Relaxed structures from a DFT study of the reaction O-H* + O-Si(SiCl3)Cl2* → (O)2Si(SiCl3)Cl* + HCl (later ligand exchange; following O-H* + Si2Cl6 → O-Si(SiCl3)Cl2* + HCl; the grafted Si is bonded to one O and two OH of the surface; SiCl3 = trichlorosilyl) on hydroxylated α-Al2O3(0001), with 15.3 bridging OH per nm²

They can include metastable forms and reference structures, such as a clean host or a free molecule. Learned potentials proposed many of the starting structures, and made any amorphous part.

A slab (Al49Cl5H20O84Si2), relaxed in r2SCAN+rVV10 with the first 35 atoms held:
160
Lattice="12.5758 0 0 -6.2879 10.891 0 0 0 25" pbc="T T F"
Al 0.001 0 6
Al 8.085 1.556 6
Al 3.594 3.112 6
Al -0.897 4.668 6
Al 7.187 6.224 6
Al 2.696 7.78 6
Al -1.796 9.335 6
O 11.002 0.59 6.137
O 1.299 1.069 6.137
O 3.871 1.453 6.137
O 6.511 2.146 6.137
O 9.383 2.625 6.137
O -0.621 3.009 6.137
O 2.019 3.702 6.137
O 4.892 4.181 6.137
O 7.464 4.565 6.137
O -2.472 5.258 6.137
O 0.401 5.737 6.137
O 2.972 6.121 6.137
O 5.612 6.814 6.137
O -4.091 7.293 6.137
O -1.519 7.677 6.137
O 1.121 8.369 6.137
O 3.994 8.848 6.137
O 6.565 9.233 6.137
O -3.37 9.925 6.137
O -0.498 10.404 6.137
O 2.074 10.789 6.137
Al 5.391 1.038 7.002
Al 0.899 2.594 7.002
Al 8.984 4.149 7.002
Al 4.492 5.705 7.002
Al 0.001 7.261 7.002
Al -4.491 8.817 7.002
Al 3.594 10.373 7.002
Al 2.696 0.518 7.279
Al 10.779 2.075 7.28
Al 6.29 3.631 7.28
Al 1.796 5.189 7.282
Al -2.694 6.742 7.281
Al 5.391 8.298 7.281
Al 0.899 9.855 7.281
O 4.275 0.067 8.28
O 6.788 0.56 8.277
O 9.598 0.933 8.278
O -0.215 1.623 8.28
O 2.296 2.117 8.278
O 5.105 2.488 8.277
O 7.871 3.175 8.28
O 10.386 3.668 8.277
O 0.615 4.048 8.284
O 3.373 4.737 8.285
O 5.89 5.224 8.272
O 8.702 5.598 8.276
O -1.109 6.289 8.283
O 1.401 6.785 8.282
O 4.204 7.153 8.284
O 6.971 7.843 8.276
O -3.092 8.339 8.274
O -0.28 8.714 8.28
O 2.476 9.402 8.281
O 4.992 9.895 8.274
O -4.776 10.269 8.276
Al 0 -0.001 9.147
Al 3.596 3.112 9.141
Al 7.189 6.217 9.148
Al 8.087 1.554 9.154
Al -0.899 4.667 9.155
Al 2.693 7.785 9.156
Al -1.794 9.334 9.151
Al 5.39 1.038 9.612
Al 0.896 2.593 9.608
Al 8.985 4.145 9.613
Al 4.49 5.707 9.611
Al -0.001 7.269 9.616
Al -4.492 8.813 9.606
Al 3.589 10.376 9.612
O 5.806 6.694 10.45
O 8.359 0.125 10.461
O 11.186 0.476 10.465
O 1.106 0.962 10.466
O 3.86 1.678 10.462
O 6.696 2.034 10.466
O 9.206 2.52 10.471
O -0.606 3.231 10.479
O 2.199 3.593 10.472
O 4.709 4.072 10.454
O 7.464 4.783 10.459
O -2.276 5.137 10.457
O 0.233 5.651 10.488
O 2.958 6.351 10.488
O 8.301 7.183 10.456
O -1.525 7.907 10.455
O 1.306 8.252 10.489
O 3.811 8.741 10.452
O 6.562 9.45 10.453
O -3.19 9.815 10.46
O -0.687 10.302 10.467
Al 2.685 0.515 11.376
Al 10.791 2.074 11.401
Al 6.296 3.624 11.394
Al 1.816 5.194 11.384
Al -2.698 6.738 11.373
Al 5.404 8.281 11.378
Al 0.899 9.861 11.396
Al 8.07 1.578 11.728
Al 3.592 3.13 11.699
Al -0.897 4.691 11.731
Al 7.169 6.233 11.721
Al 2.705 7.823 11.734
Al -1.827 9.365 11.723
Al 6.249 10.871 11.716
O 4.255 7.307 12.515
O 4.045 0.008 12.615
O 6.933 0.451 12.603
O 9.612 1.106 12.572
O -0.43 1.489 12.644
O 2.388 2.057 12.594
O 5.106 2.647 12.562
O 7.662 3.097 12.625
O -2 3.553 12.622
O 0.656 4.391 12.647
O 3.193 4.658 12.595
O 6.027 5.109 12.589
H 3.956 5.263 12.623
O 8.71 5.754 12.554
O -1.339 6.222 12.579
H -0.645 6.896 12.625
O 6.778 7.758 12.613
O -2.952 8.229 12.601
H 7.542 8.357 12.64
O -0.284 8.884 12.563
O 2.276 9.341 12.608
O 5.126 9.753 12.591
O -4.769 10.448 12.553
H 4.797 0.624 12.653
H 0.42 1.946 12.675
H 8.402 3.727 12.656
H 3.021 9.964 12.66
O 1.651 6.724 12.799
H 1.026 3.54 12.9
H 4.413 7.488 13.443
H -2.586 7.953 13.445
H 7.278 0.182 13.457
H 9.77 1.349 13.485
H 2.716 1.791 13.459
H 5.231 2.901 13.477
H -1.632 3.31 13.475
H 6.341 4.859 13.461
H 8.895 5.98 13.465
H -0.144 9.09 13.489
H 5.45 9.48 13.452
H -4.576 10.598 13.477
Si 1.672 6.489 14.381
Cl -0.106 7.057 15.277
Cl 3.062 7.742 15.326
Cl 1.09 2.887 15.427
Cl 4.207 4.022 15.577
Si 2.226 4.589 15.655
Cl 1.922 5.158 17.599

A slab (Al49Cl5H20O84Si2), relaxed in r2SCAN+rVV10 with the first 35 atoms held:
160
Lattice="12.5758 0 0 -6.2879 10.891 0 0 0 25" pbc="T T F"
Al 0.001 0 6
Al 8.085 1.556 6
Al 3.594 3.112 6
Al -0.897 4.668 6
Al 7.187 6.224 6
Al 2.696 7.78 6
Al -1.796 9.335 6
O 11.002 0.59 6.137
O 1.299 1.069 6.137
O 3.871 1.453 6.137
O 6.511 2.146 6.137
O 9.383 2.625 6.137
O -0.621 3.009 6.137
O 2.019 3.702 6.137
O 4.892 4.181 6.137
O 7.464 4.565 6.137
O -2.472 5.258 6.137
O 0.401 5.737 6.137
O 2.972 6.121 6.137
O 5.612 6.814 6.137
O -4.091 7.293 6.137
O -1.519 7.677 6.137
O 1.121 8.369 6.137
O 3.994 8.848 6.137
O 6.565 9.233 6.137
O -3.37 9.925 6.137
O -0.498 10.404 6.137
O 2.074 10.789 6.137
Al 5.391 1.038 7.002
Al 0.899 2.594 7.002
Al 8.984 4.149 7.002
Al 4.492 5.705 7.002
Al 0.001 7.261 7.002
Al -4.491 8.817 7.002
Al 3.594 10.373 7.002
Al 2.696 0.518 7.279
Al 10.779 2.075 7.28
Al 6.29 3.631 7.28
Al 1.796 5.189 7.282
Al -2.694 6.742 7.281
Al 5.391 8.298 7.281
Al 0.899 9.856 7.281
O 4.274 0.067 8.279
O 6.788 0.561 8.277
O 9.598 0.932 8.277
O -0.215 1.623 8.279
O 2.296 2.117 8.279
O 5.105 2.489 8.277
O 7.87 3.176 8.28
O 10.386 3.668 8.278
O 0.615 4.048 8.284
O 3.374 4.737 8.286
O 5.89 5.224 8.273
O 8.703 5.599 8.277
O -1.108 6.288 8.284
O 1.401 6.784 8.283
O 4.203 7.152 8.286
O 6.972 7.843 8.276
O -3.092 8.34 8.274
O -0.28 8.713 8.28
O 2.475 9.401 8.28
O 4.992 9.894 8.274
O -4.776 10.269 8.276
Al 3.596 3.112 9.143
Al 7.189 6.217 9.148
Al -1.794 9.334 9.149
Al 6.287 10.89 9.146
Al 8.087 1.555 9.154
Al -0.898 4.666 9.155
Al 2.692 7.785 9.157
Al 5.389 1.039 9.611
Al 0.896 2.592 9.607
Al 8.988 4.146 9.614
Al 4.489 5.709 9.613
Al -0.001 7.268 9.615
Al -4.491 8.813 9.606
Al 3.588 10.375 9.611
O 5.808 6.694 10.449
O 8.357 0.122 10.461
O 11.185 0.476 10.462
O 1.105 0.963 10.465
O 3.862 1.681 10.464
O 6.694 2.035 10.468
O 9.202 2.516 10.466
O -0.607 3.231 10.474
O 2.199 3.593 10.471
O 4.711 4.074 10.458
O 7.469 4.784 10.462
O -2.272 5.143 10.459
O 0.235 5.651 10.496
O 2.953 6.348 10.491
O 8.304 7.184 10.459
O -1.528 7.903 10.451
O 1.308 8.25 10.487
O 3.808 8.74 10.451
O 6.563 9.45 10.452
O -3.191 9.816 10.459
O -0.689 10.303 10.46
Al 2.684 0.517 11.375
Al 10.786 2.072 11.398
Al 6.299 3.627 11.392
Al 1.817 5.188 11.391
Al -2.692 6.739 11.379
Al 5.402 8.285 11.375
Al 0.896 9.859 11.393
Al 8.066 1.573 11.73
Al 3.595 3.134 11.702
Al -0.895 4.686 11.73
Al 7.174 6.237 11.72
Al 2.698 7.819 11.737
Al -1.828 9.368 11.719
Al 6.249 10.874 11.716
O 4.252 7.317 12.5
O -0.284 8.882 12.532
O 4.044 0.009 12.614
O 6.929 0.446 12.602
O 9.609 1.102 12.568
O -0.446 1.483 12.648
O 2.384 2.056 12.586
O 5.107 2.651 12.571
O 7.663 3.098 12.625
O -2.024 3.554 12.585
H 8.412 3.717 12.648
O 0.653 4.352 12.648
O 3.185 4.651 12.602
O 6.037 5.111 12.598
H 3.939 5.265 12.643
O 8.717 5.762 12.561
O -1.31 6.228 12.601
H -0.619 6.909 12.581
O 6.776 7.759 12.614
O -2.946 8.229 12.602
H 7.537 8.363 12.642
O 2.279 9.334 12.618
O 5.125 9.755 12.587
O -4.769 10.448 12.552
H 4.801 0.618 12.652
H 0.393 1.951 12.714
H 3.026 9.956 12.655
H 1.066 3.501 12.839
O 1.636 6.721 12.82
H 4.444 7.392 13.435
H -2.58 7.962 13.449
H 5.444 9.476 13.447
H 7.264 0.163 13.457
H 9.787 1.319 13.482
H 2.714 1.802 13.453
H 5.263 2.902 13.481
H -1.731 3.352 13.477
H 6.389 4.85 13.452
H 8.894 5.997 13.472
H -0.105 9.023 13.464
H -4.578 10.598 13.477
Si 1.62 6.511 14.404
Cl 3.489 6.549 15.328
Cl 0.63 8.095 15.353
Cl 1.424 2.906 15.501
Cl -1.401 4.638 15.538
Si 0.641 4.796 15.673
Cl 1.005 5.332 17.619

A slab (Al49Cl5H20O84Si2), relaxed in r2SCAN+rVV10 with the first 35 atoms held:
160
Lattice="12.5758 0 0 -6.2879 10.891 0 0 0 25" pbc="T T F"
Al 0.001 0 6
Al 8.085 1.556 6
Al 3.594 3.112 6
Al -0.897 4.668 6
Al 7.187 6.224 6
Al 2.696 7.78 6
Al -1.796 9.335 6
O 11.002 0.59 6.137
O 1.299 1.069 6.137
O 3.871 1.453 6.137
O 6.511 2.146 6.137
O 9.383 2.625 6.137
O -0.621 3.009 6.137
O 2.019 3.702 6.137
O 4.892 4.181 6.137
O 7.464 4.565 6.137
O -2.472 5.258 6.137
O 0.401 5.737 6.137
O 2.972 6.121 6.137
O 5.612 6.814 6.137
O -4.091 7.293 6.137
O -1.519 7.677 6.137
O 1.121 8.369 6.137
O 3.994 8.848 6.137
O 6.565 9.233 6.137
O -3.37 9.925 6.137
O -0.498 10.404 6.137
O 2.074 10.789 6.137
Al 5.391 1.038 7.002
Al 0.899 2.594 7.002
Al 8.984 4.149 7.002
Al 4.492 5.705 7.002
Al 0.001 7.261 7.002
Al -4.491 8.817 7.002
Al 3.594 10.373 7.002
Al 2.696 0.518 7.277
Al 10.779 2.075 7.281
Al 6.29 3.63 7.28
Al 1.797 5.188 7.282
Al -2.693 6.742 7.281
Al 5.389 8.3 7.283
Al 0.9 9.856 7.281
O 4.278 0.063 8.275
O 6.791 0.562 8.276
O 9.597 0.935 8.277
O -0.214 1.622 8.276
O 2.299 2.113 8.27
O 5.107 2.489 8.276
O 7.867 3.18 8.282
O 10.38 3.671 8.276
O 0.616 4.047 8.279
O 3.375 4.738 8.287
O 5.888 5.228 8.278
O 8.698 5.6 8.278
O -1.108 6.285 8.282
O 1.406 6.782 8.288
O 4.199 7.152 8.293
O 6.968 7.845 8.276
O -3.091 8.338 8.272
O -0.276 8.709 8.279
O 2.475 9.404 8.284
O 4.99 9.894 8.276
O -4.774 10.268 8.273
Al 3.595 3.105 9.141
Al 7.184 6.226 9.144
Al -1.791 9.331 9.145
Al 8.088 1.557 9.156
Al -0.899 4.662 9.151
Al 2.692 7.792 9.165
Al -6.287 10.889 9.15
Al 5.394 1.031 9.608
Al 0.89 2.586 9.604
Al 8.98 4.153 9.612
Al 4.486 5.708 9.615
Al 0.006 7.261 9.616
Al -4.491 8.822 9.604
Al 3.594 10.38 9.617
O 2.211 3.568 10.448
O 8.303 7.187 10.449
O 6.569 9.468 10.445
O 8.363 0.125 10.466
O 11.19 0.494 10.456
O 1.119 0.964 10.461
O 3.872 1.663 10.457
O 6.694 2.036 10.466
O 9.193 2.528 10.47
O -0.624 3.24 10.452
O 4.702 4.071 10.463
O 7.454 4.797 10.466
O -2.283 5.15 10.463
O 0.237 5.644 10.489
O 2.96 6.328 10.53
O 5.787 6.712 10.471
O -1.522 7.895 10.45
O 1.317 8.236 10.494
O 3.804 8.739 10.463
O -3.181 9.809 10.457
O -0.675 10.295 10.454
Al 2.698 0.499 11.388
Al 10.782 2.084 11.392
Al 6.285 3.633 11.375
Al 1.813 5.128 11.375
Al -2.695 6.742 11.383
Al 5.405 8.341 11.393
Al 0.911 9.852 11.391
Al -0.012 0.038 11.724
Al 8.059 1.589 11.734
Al 3.571 3.079 11.707
Al -0.913 4.699 11.725
Al 7.177 6.267 11.705
Al -1.811 9.351 11.708
Al 2.715 7.787 11.753
O 0.641 4.239 12.523
O -0.267 8.874 12.526
O 5.127 9.82 12.546
O 6.938 0.446 12.609
H 4.837 0.58 12.644
O 9.602 1.124 12.571
O -0.416 1.559 12.62
O 2.436 1.98 12.598
H 0.34 2.168 12.635
O 5.119 2.667 12.557
O 7.639 3.127 12.619
O -2.037 3.573 12.605
O 3.159 4.596 12.614
H 3.99 5.082 12.636
O 5.973 5.174 12.59
O 8.694 5.766 12.565
O -1.326 6.221 12.618
H -0.624 6.891 12.627
O 6.786 7.785 12.592
O -2.939 8.224 12.596
H 7.531 8.407 12.64
O 2.285 9.319 12.625
O -4.763 10.426 12.554
O -2.212 10.867 12.617
H 8.39 3.743 12.654
O 4.259 7.456 12.651
H 3.042 9.931 12.665
H 4.697 6.621 12.85
O 1.657 6.726 12.887
H -2.578 7.963 13.447
H 5.306 9.509 13.436
H 7.291 0.162 13.456
H 9.782 1.33 13.488
H 2.787 1.717 13.452
H 5.304 2.835 13.48
H -1.681 3.305 13.456
H 0.857 4.307 13.456
H 6.299 4.917 13.457
H 8.858 6.027 13.471
H -0.131 9.064 13.456
H -4.598 10.624 13.475
Si 1.755 6.796 14.477
Cl 1.429 4.958 15.407
Cl 0.282 7.976 15.368
Cl 5.299 6.372 15.564
Cl 4.111 9.496 15.551
Si 3.608 7.517 15.732
Cl 3.004 7.3 17.68

A slab (Al49Cl5H20O84Si2), relaxed in r2SCAN+rVV10 with the first 35 atoms held:
160
Lattice="12.5758 0 0 -6.2879 10.891 0 0 0 25" pbc="T T F"
Al 0.001 0 6
Al 8.085 1.556 6
Al 3.594 3.112 6
Al -0.897 4.668 6
Al 7.187 6.224 6
Al 2.696 7.78 6
Al -1.796 9.335 6
O 11.002 0.59 6.137
O 1.299 1.069 6.137
O 3.871 1.453 6.137
O 6.511 2.146 6.137
O 9.383 2.625 6.137
O -0.621 3.009 6.137
O 2.019 3.702 6.137
O 4.892 4.181 6.137
O 7.464 4.565 6.137
O -2.472 5.258 6.137
O 0.401 5.737 6.137
O 2.972 6.121 6.137
O 5.612 6.814 6.137
O -4.091 7.293 6.137
O -1.519 7.677 6.137
O 1.121 8.369 6.137
O 3.994 8.848 6.137
O 6.565 9.233 6.137
O -3.37 9.925 6.137
O -0.498 10.404 6.137
O 2.074 10.788 6.137
Al 5.39 1.038 7.002
Al 0.899 2.594 7.002
Al 8.984 4.149 7.002
Al 4.492 5.705 7.002
Al 0.001 7.261 7.002
Al -4.49 8.817 7.002
Al 3.594 10.373 7.002
Al 2.694 0.515 7.282
Al 10.777 2.071 7.283
Al 6.293 3.629 7.281
Al 1.797 5.191 7.275
Al -2.696 6.745 7.28
Al 5.392 8.299 7.282
Al 0.9 9.857 7.282
O 4.272 0.072 8.284
O 6.786 0.562 8.28
O 9.597 0.932 8.281
O -0.217 1.623 8.287
O 2.294 2.117 8.283
O 5.107 2.492 8.283
O 7.871 3.174 8.284
O 10.387 3.662 8.281
O 0.613 4.044 8.284
O 3.379 4.728 8.278
O 5.893 5.22 8.28
O 8.703 5.595 8.278
O -1.115 6.291 8.271
O 1.401 6.784 8.278
O 4.213 7.154 8.271
O 6.975 7.842 8.277
O -3.093 8.341 8.273
O -0.286 8.716 8.279
O 2.474 9.403 8.278
O 4.991 9.894 8.277
O -4.778 10.27 8.278
Al 3.6 3.109 9.135
Al -0.91 4.67 9.136
Al 8.088 1.551 9.164
Al 7.199 6.221 9.157
Al 2.704 7.793 9.157
Al -1.804 9.339 9.159
Al 6.285 10.883 9.158
Al 5.39 1.034 9.621
Al 0.888 2.575 9.604
Al 8.98 4.139 9.623
Al 4.521 5.711 9.593
Al -0.016 7.29 9.597
Al -4.494 8.811 9.615
Al 3.588 10.371 9.626
O 0.2 5.632 10.432
O 2.988 6.342 10.418
O 5.816 6.695 10.447
O -1.532 7.899 10.448
O 8.353 0.118 10.468
O 11.186 0.476 10.477
O 1.104 0.958 10.471
O 3.853 1.688 10.467
O 6.686 2.039 10.478
O 9.204 2.514 10.478
O -0.587 3.229 10.51
O 2.199 3.615 10.465
O 4.688 4.088 10.493
O 7.463 4.781 10.47
O -2.275 5.139 10.454
O 8.31 7.179 10.464
O 1.306 8.231 10.479
O 3.798 8.734 10.456
O 6.558 9.446 10.46
O -3.192 9.814 10.465
O -0.688 10.296 10.466
Al 1.793 5.253 11.182
Al 2.678 0.509 11.393
Al 10.784 2.06 11.435
Al 6.296 3.629 11.419
Al -2.686 6.74 11.394
Al 5.384 8.272 11.389
Al 0.902 9.848 11.409
Al 8.06 1.571 11.744
Al 3.586 3.122 11.7
Al -0.907 4.683 11.708
Al 7.181 6.238 11.732
Al -1.82 9.362 11.736
Al 6.247 10.857 11.733
Al 2.656 7.768 11.771
O 4.233 7.284 12.488
O -0.269 8.87 12.53
O 4.039 0.008 12.611
O 6.92 0.443 12.601
O 9.595 1.106 12.581
O 2.35 2.078 12.554
O 5.083 2.673 12.589
O 7.653 3.096 12.634
O -1.985 3.556 12.593
O 6.023 5.121 12.597
O 8.728 5.755 12.565
O -1.272 6.204 12.584
O 1.615 6.524 12.633
H -0.563 6.87 12.594
O 6.771 7.754 12.614
O -2.927 8.213 12.612
O 2.257 9.294 12.633
O 5.109 9.735 12.589
O -4.769 10.446 12.565
H 4.794 0.615 12.673
O -0.476 1.439 12.685
H 1.105 3.402 12.681
H 8.39 3.729 12.667
O 0.758 4.321 12.668
O 3.168 4.687 12.693
H 3.935 5.308 12.689
H 7.524 8.365 12.655
H 3.028 9.883 12.687
H 0.327 1.905 12.92
H 4.339 7.321 13.446
H 7.216 0.17 13.473
H 9.784 1.287 13.502
H 2.561 1.966 13.491
H 5.22 2.867 13.516
H -1.792 3.45 13.529
H 6.308 4.9 13.487
H 8.912 5.955 13.485
H -2.574 7.972 13.475
H -0.092 8.898 13.473
H 5.395 9.46 13.463
H -4.559 10.572 13.49
Si 1.81 5.378 13.876
Cl 2.051 3.503 15.132
Cl 3.267 6.424 15.125
Cl -0.792 7.798 15.433
Cl -1.554 4.59 15.538
Si 0.093 5.884 15.491
Cl 0.78 5.811 17.42

A slab (Al49Cl4H19O84Si2), relaxed in r2SCAN+rVV10 with the first 35 atoms held:
158
Lattice="12.5758 0 0 -6.2879 10.891 0 0 0 25" pbc="T T F"
Al 0.001 0 6
Al 8.085 1.556 6
Al 3.594 3.112 6
Al -0.897 4.668 6
Al 7.187 6.224 6
Al 2.696 7.78 6
Al -1.796 9.335 6
O 11.002 0.59 6.137
O 1.299 1.069 6.137
O 3.871 1.453 6.137
O 6.511 2.146 6.137
O 9.383 2.625 6.137
O -0.621 3.009 6.137
O 2.019 3.702 6.137
O 4.892 4.181 6.137
O 7.464 4.565 6.137
O -2.472 5.258 6.137
O 0.401 5.737 6.137
O 2.972 6.121 6.137
O 5.612 6.814 6.137
O -4.091 7.293 6.137
O -1.519 7.677 6.137
O 1.121 8.369 6.137
O 3.994 8.848 6.137
O 6.565 9.233 6.137
O -3.37 9.925 6.137
O -0.498 10.404 6.137
O 2.074 10.788 6.137
Al 5.39 1.038 7.002
Al 0.899 2.594 7.002
Al 8.984 4.149 7.002
Al 4.492 5.705 7.002
Al 0.001 7.261 7.002
Al -4.49 8.817 7.002
Al 3.594 10.373 7.002
Al 2.695 0.517 7.282
Al 10.778 2.072 7.28
Al 6.291 3.63 7.281
Al 1.798 5.189 7.279
Al -2.695 6.744 7.279
Al 5.391 8.299 7.281
Al 0.9 9.856 7.282
O 4.276 0.071 8.286
O 6.787 0.562 8.28
O 9.597 0.932 8.278
O -0.215 1.62 8.28
O 2.296 2.115 8.285
O 5.106 2.492 8.285
O 7.869 3.175 8.282
O 10.383 3.666 8.275
O 0.615 4.046 8.284
O 3.377 4.728 8.284
O 5.89 5.22 8.277
O 8.701 5.597 8.274
O -1.114 6.292 8.275
O 1.401 6.785 8.281
O 4.206 7.15 8.279
O 6.975 7.844 8.272
O -3.087 8.343 8.274
O -0.28 8.716 8.283
O 2.472 9.401 8.279
O 4.991 9.894 8.273
O -4.773 10.271 8.277
Al -0.907 4.667 9.142
Al 7.192 6.221 9.144
Al 8.086 1.553 9.159
Al 3.598 3.107 9.153
Al 2.699 7.788 9.162
Al -1.794 9.34 9.156
Al 6.286 10.884 9.153
Al 5.391 1.04 9.623
Al 0.887 2.577 9.602
Al 8.979 4.143 9.615
Al 4.503 5.707 9.606
Al -0.004 7.282 9.603
Al -4.485 8.817 9.607
Al 3.586 10.372 9.616
O 5.82 6.7 10.436
O 8.322 7.184 10.447
O 3.8 8.736 10.441
O 6.566 9.454 10.446
O 8.355 0.12 10.463
O 11.185 0.474 10.467
O 1.104 0.962 10.473
O 3.863 1.689 10.481
O 6.687 2.042 10.479
O 9.196 2.516 10.468
O -0.615 3.223 10.47
O 2.202 3.595 10.471
O 4.689 4.087 10.494
O 7.465 4.787 10.466
O -2.279 5.142 10.453
O 0.206 5.648 10.451
O 2.963 6.321 10.46
O -1.517 7.91 10.457
O 1.31 8.226 10.5
O -3.182 9.818 10.465
O -0.676 10.3 10.476
Al 1.772 5.198 11.259
Al 2.686 0.515 11.386
Al 10.778 2.062 11.403
Al 6.291 3.644 11.413
Al -2.674 6.746 11.38
Al 5.404 8.291 11.369
Al 0.92 9.841 11.405
Al 8.055 1.58 11.735
Al 3.587 3.15 11.739
Al -0.923 4.677 11.717
Al 7.204 6.254 11.708
Al -1.807 9.369 11.731
Al 6.246 10.863 11.731
Al 2.717 7.774 11.764
O 4.291 7.356 12.516
O 4.051 0.006 12.624
O 6.937 0.436 12.614
O 9.594 1.103 12.568
O 2.368 2.045 12.58
O 5.101 2.674 12.597
O 7.648 3.108 12.631
H 1.031 3.406 12.584
O -2.031 3.545 12.586
O 0.654 4.298 12.578
O 6.021 5.167 12.574
O 8.733 5.763 12.556
O -1.298 6.212 12.589
H 4.606 6.447 12.632
H -0.573 6.855 12.648
O 6.809 7.776 12.583
O -2.931 8.228 12.602
H 7.562 8.386 12.611
O -0.268 8.864 12.575
O 2.286 9.303 12.621
O 5.107 9.744 12.567
O -4.767 10.445 12.554
H 4.801 0.623 12.669
O -0.471 1.459 12.672
H 8.395 3.729 12.666
O 3.129 4.601 12.738
H 3.051 9.903 12.666
H 0.358 1.909 12.849
O 1.709 6.6 12.783
H 5.332 9.374 13.424
H 7.308 0.174 13.46
H 9.791 1.305 13.482
H 2.638 1.821 13.477
H 5.271 2.916 13.508
H -1.729 3.358 13.479
H 6.241 4.986 13.491
H 8.892 5.999 13.47
H -2.575 7.954 13.451
H -0.084 9.086 13.488
H -4.576 10.552 13.485
Si 2.374 5.533 13.822
Cl 3.818 6.228 15.157
Cl -1.018 4.63 15.427
Si 1.039 4.59 15.539
Cl 1.559 2.581 15.671
Cl 1.412 5.385 17.389

A slab (Al49Cl4H19O84Si2), relaxed in r2SCAN+rVV10 with the first 35 atoms held:
158
Lattice="12.5758 0 0 -6.2879 10.891 0 0 0 25" pbc="T T F"
Al 0.001 0 6
Al 8.085 1.556 6
Al 3.594 3.112 6
Al -0.897 4.668 6
Al 7.187 6.224 6
Al 2.696 7.78 6
Al -1.796 9.335 6
O 11.002 0.59 6.137
O 1.299 1.069 6.137
O 3.871 1.453 6.137
O 6.511 2.146 6.137
O 9.383 2.625 6.137
O -0.621 3.009 6.137
O 2.019 3.702 6.137
O 4.892 4.181 6.137
O 7.464 4.565 6.137
O -2.472 5.258 6.137
O 0.401 5.737 6.137
O 2.972 6.121 6.137
O 5.612 6.814 6.137
O -4.091 7.293 6.137
O -1.519 7.677 6.137
O 1.121 8.369 6.137
O 3.994 8.848 6.137
O 6.565 9.233 6.137
O -3.37 9.925 6.137
O -0.498 10.404 6.137
O 2.074 10.788 6.137
Al 5.39 1.038 7.002
Al 0.899 2.594 7.002
Al 8.984 4.149 7.002
Al 4.492 5.705 7.002
Al 0.001 7.261 7.002
Al -4.49 8.817 7.002
Al 3.594 10.373 7.002
Al 2.695 0.518 7.283
Al 10.778 2.072 7.28
Al 6.29 3.629 7.282
Al 1.798 5.189 7.279
Al -2.695 6.744 7.278
Al 5.391 8.299 7.281
Al 0.9 9.857 7.281
O 4.275 0.073 8.288
O 6.786 0.562 8.281
O 9.596 0.932 8.278
O -0.215 1.62 8.28
O 2.296 2.117 8.289
O 5.105 2.492 8.289
O 7.869 3.174 8.283
O 10.383 3.666 8.275
O 0.616 4.046 8.286
O 3.377 4.726 8.287
O 5.89 5.218 8.277
O 8.701 5.596 8.274
O -1.116 6.292 8.273
O 1.401 6.785 8.278
O 4.207 7.15 8.277
O 6.976 7.844 8.272
O -3.088 8.344 8.274
O -0.281 8.717 8.283
O 2.472 9.401 8.277
O 4.992 9.894 8.271
O -4.773 10.271 8.276
Al -0.908 4.669 9.14
Al 7.193 6.22 9.144
Al 8.086 1.552 9.159
Al 3.599 3.107 9.162
Al 2.699 7.787 9.157
Al -1.796 9.34 9.158
Al 6.286 10.885 9.15
Al 5.39 1.04 9.626
Al 0.888 2.579 9.605
Al 8.978 4.141 9.616
Al 4.504 5.705 9.605
Al -0.007 7.285 9.601
Al -4.484 8.816 9.606
Al 3.586 10.372 9.614
O 0.197 5.651 10.441
O 5.822 6.697 10.433
O 8.323 7.183 10.448
O 3.802 8.734 10.437
O 6.567 9.452 10.442
O 8.355 0.119 10.463
O 11.186 0.471 10.463
O 1.107 0.963 10.473
O 3.862 1.692 10.489
O 6.688 2.041 10.479
O 9.198 2.516 10.471
O -0.616 3.224 10.47
O 2.203 3.598 10.489
O 4.687 4.089 10.503
O 7.464 4.784 10.465
O -2.282 5.139 10.455
O 2.964 6.318 10.451
O -1.519 7.909 10.458
O 1.312 8.228 10.492
O -3.181 9.817 10.466
O -0.678 10.299 10.478
Al 1.759 5.212 11.25
Al 2.687 0.516 11.383
Al 10.781 2.059 11.404
Al 6.292 3.641 11.413
Al -2.675 6.744 11.382
Al 5.406 8.286 11.365
Al 0.92 9.838 11.405
Al 8.057 1.577 11.735
Al -0.928 4.675 11.714
Al 7.205 6.251 11.708
Al -1.806 9.367 11.735
Al 6.247 10.855 11.725
Al 3.584 3.161 11.761
Al 2.721 7.774 11.754
O 4.294 7.348 12.502
O -4.764 10.444 12.548
O 4.052 0.007 12.626
O 6.938 0.433 12.613
O 9.596 1.099 12.567
O 2.373 2.044 12.617
O 5.106 2.669 12.6
O 7.65 3.104 12.632
H 1.016 3.428 12.634
O -2.017 3.542 12.605
O 0.66 4.324 12.563
O 6.026 5.163 12.58
O 8.733 5.759 12.554
O -1.304 6.204 12.595
H 4.602 6.438 12.628
O 6.81 7.774 12.581
O -2.93 8.226 12.607
H 7.567 8.379 12.607
O -0.265 8.859 12.571
O 2.287 9.298 12.619
O 5.108 9.738 12.564
H 4.808 0.618 12.665
O -0.466 1.452 12.653
H 8.397 3.725 12.669
O 1.704 6.589 12.739
H -0.578 6.844 12.664
H 3.052 9.896 12.669
H 0.365 1.899 12.831
O 3.155 4.596 12.8
H 5.331 9.365 13.421
H 7.299 0.168 13.462
H 9.786 1.314 13.48
H 2.706 1.758 13.473
H 5.288 2.915 13.507
H -1.676 3.335 13.481
H 6.264 4.978 13.49
H 8.902 5.982 13.47
H -2.571 7.948 13.453
H -0.068 9.037 13.491
H -4.572 10.518 13.481
Si 2.355 5.553 13.823
Cl 3.671 6.447 15.171
Cl -0.169 3.093 15.357
Si 0.925 4.84 15.567
Cl -0.417 6.369 15.881
Cl 1.907 4.515 17.337
